Relaxed point defects in Rb2Li2SiO4 (P-1)

Each is one defect in a periodic cell, named by the atoms that it adds and removes. Nearby atoms may have rearranged, and its site needn't be the most stable one. Unless it was free, the lattice is the bulk crystal's, which may come from another functional.

One interstitial O atom (Li4O9Rb4Si2), relaxed in r2SCAN with the lattice free:
19
Lattice="1.1679 -5.0958 -0.0077 -7.5421 0.2351 -0.0129 -5.6502 -4.5728 -7.6192" pbc="T T T"
Li -9.348 -5.796 -7.5
Li -12.06 -5.938 -7.334
O -10.859 -4.508 -7.257
O -11.603 -7.892 -6.917
Si -10.123 -8.467 -6.175
O -9.054 -7.254 -6.229
O -5.004 -7.459 -5.944
Rb -6.749 -5.27 -5.581
O -4.101 -4.105 -4.681
Rb -2.992 -6.436 -3.93
Rb -8.862 -3.02 -3.708
O -7.799 -5.376 -2.967
Rb -5.337 -4.16 -2.104
O -2.932 -2.201 -1.473
Si -1.735 -1.061 -1.446
O -0.355 -1.714 -0.821
O -1.141 -4.962 -0.454
Li -2.641 -3.692 -0.31
Li -0.223 -3.414 -0.023
